Relaxed surfaces of Se5Mg2Al2 (P-3m1)

Miller indices refer to the conventional cell with roughly a = 3.9 Å, c = 16.0 Å. A slab's termination, or an adsorbate's site, needn't be the most stable one. Unless it was free, the lattice is the bulk crystal's, which may come from another functional.

A (0001) slab (2 Al, 2 Mg and 5 Se atoms), relaxed in r2SCAN+rVV10:
9
Lattice="3.8731 0 0 -1.9365 3.3542 0 0 0 27.0072" pbc="T T F"
Se 1.937 1.118 7.16
Al 0 2.236 8.213
Se 0 2.236 10.498
Mg 1.937 1.118 11.916
Se 0 0 13.504
Mg 0 2.236 15.091
Se 1.937 1.118 16.509
Al 1.937 1.118 18.795
Se 0 2.236 19.847
